Relaxed structures from a DFT study of interstitial H in amorphous InGaZnO4

They can include metastable forms and reference structures, such as a clean host or a free molecule. Learned potentials proposed many of the starting structures, and made any amorphous part.

A periodic cell (24 Ga, 1 H, 24 In, 96 O and 24 Zn atoms, charge -1), relaxed in r2SCAN:
169
Lattice="12.747 0 0 0 12.747 0 0 0 12.747" pbc="T T T"
In 8.966 1.89 0.044
O 8.327 12.286 0.077
O 6.98 2.945 0.151
O 10.244 3.524 0.184
O 3.775 6.986 0.237
In 7.04 10.176 0.188
O 6.805 5.782 0.32
O 10.412 6.958 0.286
O 5.946 8.372 0.546
Ga 10.018 11.512 0.546
O 11.275 0.152 0.645
Zn 5.274 1.95 0.566
O 9.056 9.646 0.67
In 3.357 11.639 0.69
In 0.132 3.273 0.751
O 0.991 6.748 1.123
O 1.517 12.629 1.112
Zn 3.822 8.688 1.287
O 12.51 10.336 1.409
O 3.97 0.834 1.565
Zn 3.32 4.077 1.721
Zn 6.941 7.2 1.7
Zn 6.739 4.348 1.772
O 5.063 3.399 2.055
Zn 10.087 3.895 2.08
Ga 10.3 6.962 2.11
Zn 12.417 12.257 2.144
In 7.735 0.053 2.207
O 8.893 1.84 2.157
O 1.762 2.982 2.181
Ga 2.178 1.167 2.345
O 11.682 2.787 2.381
O 6.977 10.224 2.376
O 3.85 10.385 2.415
O 9.528 11.559 2.468
O 11.21 5.49 2.622
O 8.528 7.306 2.726
O 8.308 4.437 2.925
O 10.892 8.497 2.937
In 8.935 9.478 2.85
O 3.406 7.791 3.006
In 1.484 6.876 3.111
Ga 12.342 9.587 3.075
H 5.8 12.597 3.109
Zn 5.039 1.851 3.235
O 6.165 6.124 3.216
Ga 5.462 10.382 3.335
O 0.593 0.838 3.442
O 2.986 5.187 3.4
Ga 4.427 6.421 3.7
O 1.064 8.852 3.944
O 11.915 11.169 3.921
O 3.218 1.579 3.986
O 5.548 12.156 3.967
Ga 11.941 2.163 4.07
In 8.403 2.568 4.106
Ga 7.982 5.911 4.186
Zn 2.918 9.658 4.184
In 2.284 3.478 4.542
O 8.256 0.356 4.567
In 9.976 11.832 4.586
O 6.356 2.064 4.749
In 11.393 5.261 4.679
O 10.264 3.353 4.791
O 5.002 9.426 4.789
O 0.495 6.308 4.864
O 8.958 9.891 4.875
Zn 0.378 12.338 4.904
O 0.26 3.452 5.029
O 9.649 6.394 4.999
O 2.365 11.534 5.017
O 11.229 0.815 5.122
Ga 3.219 0.382 5.408
Ga 6.587 0.243 5.456
O 7.573 4.527 5.531
O 4.445 6.824 5.478
O 3.942 3.606 5.836
Zn 5.848 3.611 5.848
O 7.33 7.21 5.861
Ga 5.701 8.146 5.904
In 0.546 7.949 6.136
In 9.463 8.214 6.066
O 11.518 8.958 6.101
O 4.818 0.136 6.212
O 2.185 1.354 6.606
Zn 9.623 3.865 6.627
Zn 3.717 5.499 6.613
O 2.241 9.095 6.615
O 10.099 11.723 6.743
Zn 1.85 10.933 6.837
O 0.164 12.027 6.82
O 11.428 4.949 6.854
Ga 0.196 3.851 7.007
O 1.927 4.532 7.041
Ga 7.298 5.695 7.112
Zn 11.666 10.547 7.108
O 7.091 12.233 7.152
In 10.87 0.889 7.274
O 5.617 4.936 7.412
O 9.279 2.147 7.538
O 12.532 2.154 7.607
O 5.51 8.826 7.588
Ga 8.581 11.338 7.732
In 3.171 2.842 7.84
O 8.386 9.495 7.818
Ga 1.03 0.624 7.988
O 10.117 7.259 7.967
O 8.656 4.793 8.072
O 3.427 6.799 8.213
In 5.184 12.398 8.156
O 0.326 7.207 8.251
In 3.576 8.906 8.258
O 4.727 1.68 8.537
Ga 11.57 6.021 8.461
O 2.224 11.947 8.454
O 7.005 6.793 8.805
Zn 9.968 9.003 8.92
O 0.129 4.517 8.96
O 11.655 9.968 9.019
In 1.806 5.728 9.079
O 11.951 0.327 9.22
In 5.083 5.903 9.223
O 4.589 10.713 9.247
O 1.799 1.834 9.329
In 6.816 8.889 9.319
In 8.764 2.921 9.424
O 3.43 4.335 9.402
O 9.376 11.709 9.357
In 8.906 6.332 9.611
Zn 0.259 8.582 9.726
O 2.132 9.38 9.751
In 12.595 2.534 9.9
O 6.731 3.302 10.011
Ga 11.255 11.537 10.042
Ga 5.598 1.912 10.132
O 10.724 3.23 10.137
Ga 2.084 11.225 10.144
O 6.15 0.135 10.155
O 10.922 6.085 10.235
O 8.84 8.315 10.408
O 5.031 7.86 10.52
Zn 8.125 12.298 10.735
O 8.719 1.395 10.842
O 6.901 10.406 10.786
O 1.942 6.779 10.909
Ga 5.194 11.422 10.889
O 8.677 4.79 11.012
Zn 2.559 1.346 11.09
O 0.481 11.372 11.089
O 5.33 5.221 11.184
Zn 3.154 8.384 11.222
O 3.248 12.217 11.213
Zn 3.742 4.005 11.267
Ga 10.653 4.567 11.433
O 4.348 2.157 11.522
O 12.348 8.432 11.558
O 10.588 10.822 11.621
Ga 6.995 4.351 11.656
O 0.714 1.938 11.847
In 10.23 8.731 11.927
O 12.46 4.772 12.127
Ga 5.449 6.887 12.175
Zn 0.148 0.109 12.327
Zn 12.283 6.675 12.479
Zn 0.632 9.83 12.543
Ga 2.18 6.129 12.611
O 2.575 4.357 12.72
O 2.633 9.66 12.658
O 5.294 11.321 12.707

A periodic cell (24 Ga, 1 H, 24 In, 96 O and 24 Zn atoms, charge -1), relaxed in HSE06:
169
Lattice="12.747 0 0 0 12.747 0 0 0 12.747" pbc="T T T"
In 8.951 1.93 0.025
O 6.978 2.953 0.144
O 8.332 12.323 0.052
O 10.283 3.513 0.168
O 3.755 7.042 0.158
In 7.019 10.155 0.192
O 6.77 5.766 0.326
O 10.421 7.001 0.301
O 5.958 8.347 0.505
Ga 9.992 11.539 0.544
Zn 5.251 1.953 0.578
O 11.299 0.116 0.668
In 0.047 3.226 0.713
O 9.046 9.681 0.66
In 3.372 11.636 0.704
O 1.01 6.721 1.145
O 1.539 12.62 1.096
Zn 3.806 8.682 1.289
O 12.578 10.304 1.446
O 3.965 0.815 1.614
Zn 6.925 7.196 1.705
Zn 3.258 4.029 1.757
Zn 6.709 4.345 1.778
O 1.696 2.935 2.025
O 5.037 3.386 2.047
In 7.685 0.106 2.138
O 8.899 1.849 2.122
Zn 10.071 3.897 2.074
Ga 10.285 6.975 2.12
Zn 12.452 12.215 2.138
Ga 2.164 1.183 2.333
O 11.654 2.783 2.383
O 6.939 10.062 2.375
O 3.86 10.365 2.43
O 9.462 11.575 2.465
O 11.172 5.495 2.629
O 8.518 7.307 2.723
In 8.924 9.49 2.844
O 8.283 4.418 2.937
O 10.877 8.513 2.932
O 3.407 7.714 2.972
In 1.488 6.85 3.129
Ga 12.343 9.572 3.099
O 6.158 6.111 3.229
H 5.844 12.551 3.168
Zn 5.022 1.857 3.25
O 0.598 0.82 3.429
Ga 5.47 10.349 3.358
O 2.968 5.123 3.471
Ga 4.418 6.374 3.715
O 11.897 11.158 3.923
O 3.181 1.655 4.007
Ga 11.97 2.148 4.044
O 1.079 8.838 3.95
O 5.597 12.103 4.013
In 8.426 2.532 4.077
Ga 7.985 5.899 4.184
Zn 2.907 9.686 4.175
O 8.288 0.397 4.617
In 9.961 11.844 4.564
O 6.377 2.076 4.731
In 11.375 5.243 4.671
O 10.237 3.357 4.793
In 2.306 3.514 4.754
O 4.966 9.397 4.8
O 0.458 6.325 4.856
O 8.979 9.892 4.865
Zn 0.365 12.333 4.896
O 0.243 3.442 5.009
O 9.647 6.402 4.988
O 2.383 11.565 5.02
O 11.233 0.819 5.102
Ga 3.223 0.419 5.407
Ga 6.604 0.261 5.455
O 4.442 6.796 5.483
O 7.597 4.56 5.571
O 4.029 3.571 5.946
Zn 5.917 3.607 5.887
O 7.33 7.233 5.873
Ga 5.683 8.128 5.911
In 9.478 8.218 6.042
In 0.544 7.948 6.139
O 11.527 8.956 6.109
O 4.825 0.202 6.216
O 2.184 1.367 6.616
Zn 9.578 3.88 6.613
O 2.212 9.101 6.649
Zn 3.772 5.48 6.667
O 10.09 11.744 6.732
O 11.419 4.947 6.845
Zn 1.859 10.95 6.828
O 0.165 12.022 6.805
O 1.924 4.452 6.915
Ga 0.172 3.842 7.003
Ga 7.327 5.742 7.136
Zn 11.65 10.561 7.101
O 7.085 12.238 7.149
In 10.857 0.906 7.238
O 9.285 2.16 7.548
O 5.655 4.991 7.455
O 12.52 2.142 7.595
O 5.485 8.786 7.604
Ga 8.581 11.353 7.728
O 8.375 9.518 7.822
In 3.176 2.82 7.88
O 10.108 7.266 7.946
Ga 1.014 0.613 7.981
O 8.665 4.813 8.098
In 5.198 12.417 8.147
O 3.395 6.794 8.217
O 0.322 7.202 8.244
In 3.563 8.905 8.263
Ga 11.561 6.029 8.428
O 2.2 11.944 8.458
O 4.725 1.665 8.584
O 7.04 6.829 8.831
O 0.164 4.505 8.916
Zn 9.96 9.001 8.906
O 11.645 9.973 9.011
In 1.794 5.741 9.105
O 11.944 0.321 9.197
In 5.092 5.971 9.218
O 4.592 10.744 9.218
O 1.79 1.827 9.321
In 6.826 8.902 9.305
In 8.784 2.938 9.421
O 3.411 4.354 9.376
O 9.368 11.718 9.354
In 8.924 6.346 9.632
Zn 0.254 8.591 9.729
O 2.145 9.381 9.758
In 12.588 2.511 9.872
O 6.763 3.279 10.031
Ga 11.242 11.539 10.028
O 10.745 3.247 10.115
Ga 2.09 11.226 10.146
O 6.175 0.125 10.166
Ga 5.626 1.897 10.157
O 10.937 6.071 10.199
O 8.883 8.32 10.418
O 5.02 7.86 10.49
Zn 8.139 12.33 10.735
O 8.761 1.422 10.836
O 6.877 10.371 10.792
O 1.896 6.777 10.916
Ga 5.2 11.415 10.877
O 8.695 4.807 11.032
Zn 2.558 1.341 11.083
O 5.367 5.239 11.137
O 0.488 11.367 11.081
Zn 3.789 4.016 11.236
Zn 3.142 8.375 11.238
O 3.256 12.215 11.209
Ga 10.68 4.57 11.413
O 4.355 2.157 11.521
O 12.342 8.444 11.565
O 10.592 10.844 11.622
Ga 7.009 4.359 11.654
O 0.675 1.925 11.81
In 10.238 8.763 11.939
O 12.463 4.785 12.137
Ga 5.447 6.887 12.152
Zn 0.156 0.092 12.327
Zn 12.284 6.69 12.514
Zn 0.642 9.835 12.544
Ga 2.18 6.119 12.61
O 2.675 4.394 12.705
O 2.642 9.682 12.664
O 5.291 11.31 12.698

A periodic cell (24 Ga, 1 H, 24 In, 96 O and 24 Zn atoms, charge -1), relaxed in r2SCAN:
169
Lattice="12.747 0 0 0 12.747 0 0 0 12.747" pbc="T T T"
In 7.089 10.173 0.148
In 9.474 1.534 0.179
O 10.343 3.439 0.243
O 3.786 7.09 0.159
O 8.407 12.032 0.153
Zn 5.938 2.44 0.253
O 10.459 6.831 0.307
O 6.776 5.832 0.395
O 11.127 0.171 0.537
H 5.789 -0.001 0.595
O 5.955 8.423 0.584
Ga 10.141 11.217 0.593
In 3.201 11.605 0.634
O 9.058 9.443 0.712
In 0.021 3.27 0.802
O 6.236 0.732 1.087
O 1.021 6.642 1.116
O 12.032 10.332 1.239
O 1.213 12.452 1.187
Zn 3.893 8.736 1.298
O 3.545 0.772 1.397
Zn 3.391 3.847 1.704
Zn 6.956 7.244 1.721
Zn 6.598 4.499 1.935
O 5.159 3.191 2.025
O 8.653 1.743 2.115
Zn 10.04 3.92 2.098
Ga 10.324 6.919 2.126
O 1.678 2.976 2.17
Zn 12.21 12.338 2.188
Ga 1.981 1.107 2.331
In 7.79 12.571 2.325
O 11.548 2.663 2.421
O 7.04 10.409 2.353
O 3.886 10.465 2.389
O 9.655 11.454 2.497
Zn 4.926 1.284 2.703
O 11.231 5.439 2.652
O 8.534 7.265 2.762
O 8.303 4.416 2.934
In 8.931 9.42 2.888
O 3.443 7.803 2.984
O 10.895 8.433 2.99
Ga 12.28 9.605 2.962
In 1.513 6.898 3.083
O 6.152 6.091 3.216
O 3.025 5.154 3.34
Ga 5.484 10.676 3.32
O 0.503 0.867 3.498
O 5.865 12.474 3.625
Ga 4.416 6.41 3.702
O 1.087 8.927 3.667
O 3.212 1.532 3.91
O 11.956 11.173 3.879
Zn 2.92 9.709 4.049
In 8.424 2.532 4.105
Ga 11.888 2.182 4.159
Ga 8.027 5.916 4.223
O 8.334 0.261 4.478
In 2.329 3.43 4.473
In 11.435 5.265 4.716
O 5.098 9.543 4.689
In 10.027 11.769 4.652
O 10.263 3.341 4.832
O 0.527 6.368 4.854
O 8.976 9.859 4.899
Zn 0.401 12.316 4.915
O 6.577 2.082 4.994
O 0.288 3.473 5.033
O 9.702 6.401 5.012
O 2.357 11.526 4.978
O 11.212 0.796 5.19
Ga 6.618 0.247 5.365
Ga 3.242 0.384 5.354
O 7.597 4.595 5.545
O 4.445 6.903 5.458
O 3.931 3.642 5.821
O 7.348 7.263 5.824
Ga 5.723 8.238 5.833
Zn 5.861 3.584 5.883
In 9.492 8.2 6.099
O 11.555 8.955 6.106
O 4.839 12.651 6.056
In 0.55 7.902 6.232
O 2.242 1.338 6.596
Zn 3.736 5.537 6.588
O 2.223 9.075 6.633
Zn 9.6 3.837 6.673
Zn 1.88 10.924 6.805
O 10.128 11.682 6.792
O 0.185 12.017 6.825
O 11.451 4.931 6.873
Ga 0.225 3.839 7.026
O 1.935 4.557 7.1
Ga 7.304 5.723 7.095
Zn 11.709 10.527 7.146
O 7.135 12.239 7.09
In 10.896 0.856 7.343
O 5.612 4.963 7.373
O 5.505 8.866 7.536
O 9.33 2.133 7.634
O 12.578 2.132 7.615
In 3.199 2.858 7.828
Ga 8.588 11.361 7.773
O 8.397 9.519 7.874
Ga 1.083 0.625 7.978
O 10.119 7.238 7.987
O 8.642 4.786 8.086
In 5.227 12.352 8.056
O 3.426 6.799 8.223
O 0.319 7.17 8.295
In 3.588 8.9 8.274
O 4.779 1.646 8.392
O 2.226 11.918 8.443
Ga 11.556 5.985 8.492
O 7.007 6.816 8.758
O 0.121 4.491 8.994
Zn 9.953 8.953 8.96
O 11.636 9.933 9.031
In 1.828 5.685 9.112
O 11.961 0.302 9.249
In 5.105 5.906 9.198
O 4.598 10.712 9.213
O 1.841 1.819 9.345
In 6.792 8.898 9.299
O 3.483 4.323 9.41
O 9.373 11.824 9.382
In 8.77 2.836 9.531
In 8.853 6.26 9.638
Zn 0.26 8.558 9.744
O 2.128 9.368 9.777
In 12.639 2.524 9.925
O 6.753 3.276 9.939
Ga 5.609 1.888 10.019
O 6.154 0.108 10.085
Ga 2.035 11.219 10.13
Ga 11.237 11.504 10.051
O 10.732 3.116 10.234
O 10.88 6.027 10.249
O 8.803 8.245 10.427
O 5.043 7.921 10.506
O 6.906 10.416 10.772
Zn 8.121 12.29 10.816
O 1.923 6.732 10.938
Ga 5.183 11.426 10.854
O 8.595 1.412 11.095
O 8.672 4.733 11.089
O 5.443 5.291 11.142
O 0.425 11.354 11.08
Zn 2.616 1.381 11.15
O 3.194 12.192 11.206
Zn 3.912 4.002 11.267
Zn 3.107 8.373 11.269
O 4.426 2.133 11.45
Ga 10.637 4.518 11.464
O 12.337 8.372 11.561
O 10.546 10.686 11.572
Ga 6.998 4.231 11.781
O 0.72 1.923 11.891
In 10.217 8.58 11.922
O 12.47 4.716 12.103
Ga 5.492 6.929 12.155
Zn 0.128 0.11 12.31
Zn 12.349 6.615 12.455
Zn 0.504 9.855 12.541
Ga 2.261 6.076 12.632
O 2.747 4.341 12.72
O 2.495 9.652 12.726
O 5.239 11.285 12.683

A periodic cell (24 Ga, 1 H, 24 In, 96 O and 24 Zn atoms, charge -1), relaxed in HSE06:
169
Lattice="12.747 0 0 0 12.747 0 0 0 12.747" pbc="T T T"
O 3.783 7.103 0.134
In 7.077 10.169 0.143
O 8.387 12.012 0.145
In 9.48 1.549 0.187
O 10.326 3.446 0.244
Zn 5.931 2.422 0.26
O 10.46 6.861 0.328
O 6.751 5.822 0.402
O 11.107 0.177 0.531
O 5.96 8.419 0.58
Ga 10.124 11.223 0.583
In 3.201 11.598 0.624
H 5.784 12.726 0.599
O 9.045 9.446 0.707
In 0.021 3.257 0.789
O 6.229 0.707 1.09
O 1.038 6.619 1.132
O 12.02 10.35 1.234
O 1.21 12.462 1.171
Zn 3.899 8.73 1.296
O 3.541 0.728 1.434
Zn 3.381 3.84 1.716
Zn 6.947 7.228 1.724
Zn 6.591 4.492 1.945
O 5.154 3.177 2.028
O 8.645 1.725 2.107
O 1.67 2.959 2.127
Zn 10.053 3.947 2.096
Ga 10.309 6.938 2.142
Zn 12.208 12.334 2.172
Ga 1.973 1.108 2.326
O 7.038 10.412 2.35
In 7.787 12.561 2.316
O 11.555 2.681 2.415
O 3.905 10.462 2.384
O 9.645 11.454 2.489
Zn 4.921 1.273 2.705
O 11.215 5.464 2.673
O 8.523 7.277 2.769
O 8.301 4.407 2.945
In 8.923 9.431 2.881
Ga 12.267 9.617 2.947
O 3.445 7.781 2.978
O 10.88 8.456 2.983
In 1.516 6.91 3.09
O 6.147 6.084 3.229
Ga 5.494 10.676 3.33
O 3.02 5.14 3.373
O 0.496 0.866 3.485
O 1.095 8.947 3.589
O 5.872 12.473 3.636
Ga 4.413 6.403 3.718
O 3.195 1.553 3.923
O 11.945 11.177 3.873
Zn 2.894 9.746 3.997
Ga 11.899 2.191 4.147
In 8.447 2.514 4.083
Ga 8.027 5.912 4.227
O 8.339 0.252 4.461
In 2.35 3.436 4.519
In 10.025 11.77 4.644
In 11.431 5.275 4.722
O 5.12 9.543 4.694
O 10.262 3.347 4.826
O 0.507 6.409 4.85
O 9.002 9.855 4.889
Zn 0.396 12.318 4.901
O 6.631 2.091 5.02
O 0.305 3.473 5.025
O 9.703 6.41 5.006
O 2.365 11.539 4.979
O 11.203 0.808 5.173
Ga 6.631 0.256 5.363
Ga 3.249 0.396 5.359
O 4.45 6.903 5.466
O 7.604 4.618 5.564
O 7.352 7.278 5.842
Ga 5.724 8.24 5.843
O 3.954 3.633 5.855
Zn 5.887 3.588 5.904
In 9.505 8.199 6.087
O 11.563 8.949 6.124
O 4.848 12.68 6.06
In 0.536 7.883 6.282
O 2.251 1.337 6.607
Zn 3.758 5.536 6.612
Zn 9.581 3.842 6.669
O 2.184 9.072 6.679
Zn 1.874 10.93 6.796
O 10.121 11.699 6.783
O 0.18 12.021 6.806
O 11.463 4.93 6.865
Ga 0.229 3.834 7.024
O 1.94 4.54 7.091
Ga 7.314 5.745 7.108
Zn 11.696 10.539 7.145
O 7.139 12.239 7.084
In 10.897 0.865 7.319
O 5.625 4.99 7.394
O 12.576 2.127 7.603
O 5.491 8.849 7.554
O 9.351 2.142 7.65
In 3.201 2.851 7.842
Ga 8.591 11.361 7.769
O 8.395 9.525 7.874
Ga 1.074 0.621 7.969
O 10.125 7.232 7.974
In 5.245 12.365 8.05
O 8.646 4.801 8.092
O 3.414 6.8 8.24
O 0.315 7.152 8.313
In 3.579 8.897 8.28
O 4.771 1.637 8.411
O 2.185 11.91 8.447
Ga 11.552 5.972 8.489
O 7.022 6.825 8.776
Zn 9.952 8.94 8.95
O 0.13 4.479 8.986
O 11.632 9.931 9.027
In 1.828 5.671 9.12
O 11.946 0.297 9.227
In 5.107 5.938 9.2
O 4.579 10.743 9.19
O 1.827 1.82 9.333
In 6.803 8.888 9.291
O 3.483 4.328 9.402
O 9.365 11.812 9.381
In 8.79 2.825 9.542
In 8.862 6.256 9.644
Zn 0.258 8.557 9.755
O 2.135 9.367 9.787
In 12.632 2.511 9.906
O 6.782 3.241 9.942
Ga 5.62 1.877 10.024
Ga 11.225 11.5 10.039
O 6.165 0.098 10.087
Ga 2.028 11.217 10.131
O 10.742 3.113 10.238
O 10.879 6.005 10.236
O 8.833 8.233 10.43
O 5.045 7.912 10.501
O 6.885 10.383 10.764
Ga 5.188 11.413 10.836
Zn 8.128 12.295 10.822
O 1.912 6.715 10.941
Zn 2.614 1.375 11.123
O 8.633 1.407 11.104
O 8.677 4.737 11.09
O 5.47 5.295 11.12
O 0.417 11.358 11.073
O 3.18 12.189 11.207
Zn 3.941 4.009 11.257
Zn 3.097 8.363 11.274
O 4.423 2.132 11.435
Ga 10.643 4.511 11.463
O 12.329 8.372 11.571
O 10.546 10.689 11.57
Ga 7.008 4.222 11.773
O 0.699 1.927 11.87
In 10.216 8.591 11.932
O 12.456 4.721 12.131
Ga 5.493 6.926 12.15
Zn 0.116 0.114 12.304
Zn 12.344 6.621 12.494
Zn 0.494 9.869 12.536
Ga 2.266 6.072 12.633
O 2.792 4.358 12.719
O 2.49 9.66 12.733
O 5.231 11.276 12.662

A periodic cell (24 Ga, 24 In, 96 O and 24 Zn atoms), relaxed in r2SCAN:
168
Lattice="12.747 0 0 0 12.747 0 0 0 12.747" pbc="T T T"
O 3.787 7.493 0.038
O 3.032 4.571 0.096
O 6.691 7.947 0.089
O 2.199 9.769 0.073
In 7.096 10.065 0.095
O 8.368 11.959 0.103
In 9.512 1.563 0.213
O 10.367 3.498 0.241
O 10.524 6.793 0.251
Zn 5.056 1.749 0.427
O 11.096 0.164 0.56
O 7.035 4.832 0.61
Ga 10.105 11.188 0.606
In 3.209 11.622 0.612
O 9.117 9.428 0.684
In 12.685 3.318 0.834
O 1.103 6.769 1.133
O 1.188 12.49 1.197
O 6.097 0.5 1.294
O 3.491 0.825 1.298
O 11.955 10.372 1.315
Zn 7.131 6.614 1.39
Zn 3.359 8.85 1.423
Zn 3.36 3.877 1.831
O 8.664 1.712 2.114
O 1.632 2.989 2.116
O 5.036 2.999 2.065
Zn 10.006 3.903 2.117
Ga 10.373 6.871 2.079
Zn 12.203 12.322 2.205
Ga 1.94 1.14 2.304
Zn 6.611 3.983 2.278
O 6.926 10.188 2.255
In 7.727 12.531 2.264
O 11.498 2.629 2.441
O 3.756 10.51 2.441
O 9.537 11.399 2.495
O 11.289 5.399 2.638
O 8.544 7.108 2.624
In 8.844 9.299 2.82
Zn 4.974 1.107 2.877
O 3.418 7.683 2.934
O 10.881 8.384 2.984
Ga 12.256 9.574 3.005
O 8.356 4.283 3.088
O 6.17 5.924 3.12
In 1.494 6.831 3.157
Ga 5.434 10.56 3.266
O 3.009 5.097 3.434
O 0.5 0.875 3.52
Ga 4.467 6.347 3.637
O 1.086 8.905 3.728
O 5.878 12.277 3.769
O 3.198 1.471 3.878
O 11.934 11.158 3.901
Ga 11.899 2.175 4.175
In 8.544 2.373 4.167
Ga 8.018 5.874 4.201
Zn 2.895 9.746 4.244
O 8.333 0.225 4.507
In 2.35 3.36 4.572
In 9.986 11.703 4.618
In 11.416 5.257 4.721
O 4.969 9.482 4.662
O 8.934 9.801 4.822
O 6.581 2.04 4.918
O 10.305 3.321 4.91
O 0.503 6.358 4.913
Zn 0.374 12.315 4.923
O 0.304 3.473 5.035
O 9.685 6.389 4.986
O 2.321 11.553 5.055
O 11.172 0.783 5.168
Ga 6.614 0.207 5.398
Ga 3.22 0.394 5.386
O 4.489 6.835 5.396
O 7.589 4.592 5.585
Zn 5.905 3.553 5.846
O 7.332 7.256 5.777
Ga 5.697 8.216 5.792
O 3.989 3.589 5.851
In 9.494 8.199 6.044
O 4.817 0.031 6.132
O 11.554 8.998 6.077
In 0.571 7.973 6.198
Zn 3.742 5.522 6.541
O 2.243 1.44 6.576
O 2.258 9.133 6.63
Zn 9.589 3.847 6.703
O 10.101 11.704 6.772
O 0.171 12.082 6.845
O 11.457 4.947 6.882
Zn 1.857 10.959 6.893
Ga 0.246 3.872 7.014
O 1.981 4.542 7.096
Ga 7.285 5.725 7.078
Zn 11.696 10.578 7.101
O 7.112 12.268 7.147
In 10.878 0.882 7.312
O 5.606 4.95 7.401
O 5.516 8.906 7.468
O 12.555 2.178 7.604
O 9.3 2.14 7.679
O 8.442 9.553 7.795
Ga 8.59 11.406 7.788
Ga 1.075 0.722 7.941
In 3.258 2.904 7.868
O 10.163 7.268 7.925
O 8.607 4.763 8.117
O 3.39 6.83 8.136
In 5.214 12.438 8.109
O 0.349 7.23 8.271
In 3.635 8.928 8.329
O 2.226 12.047 8.448
O 4.856 1.741 8.498
Ga 11.615 6.022 8.467
O 7.037 6.845 8.71
Zn 10.001 9.009 8.889
O 0.163 4.538 8.98
O 11.642 10.025 8.995
In 1.846 5.744 9.106
In 5.092 6.014 9.124
In 6.863 8.946 9.163
O 4.548 10.787 9.17
O 11.9 0.392 9.252
O 1.845 1.911 9.329
O 9.349 11.844 9.41
O 3.546 4.423 9.458
In 8.937 6.337 9.527
In 8.812 2.88 9.578
Zn 0.199 8.645 9.669
O 2.07 9.486 9.74
In 12.614 2.563 9.909
Ga 2.008 11.343 10.124
Ga 11.217 11.574 10.056
O 6.106 0.11 10.244
Ga 5.599 1.877 10.163
O 10.75 3.235 10.248
O 10.951 6.118 10.22
O 4.945 8.095 10.165
O 6.742 3.279 10.275
O 8.856 8.3 10.331
O 6.931 10.401 10.696
Ga 5.194 11.291 10.845
Zn 8.113 12.318 10.862
O 8.757 4.863 11.015
O 1.93 6.75 10.973
O 0.389 11.483 11.047
Zn 2.519 1.428 11.142
O 8.627 1.457 11.128
O 5.537 5.593 11.177
O 3.174 12.278 11.231
Zn 3.982 4.178 11.29
Zn 2.702 8.569 11.345
O 4.329 2.258 11.481
Ga 10.698 4.642 11.485
O 12.347 8.418 11.508
Ga 7.071 4.533 11.615
O 10.625 10.683 11.588
Ga 5.344 7.37 11.818
O 0.686 1.991 11.883
In 10.213 8.555 11.877
O 12.526 4.776 12.124
Zn 0.096 0.191 12.342
Zn 12.458 6.684 12.417
Zn 0.261 10.019 12.494
O 4.999 10.662 12.545
Ga 2.378 6.219 12.692
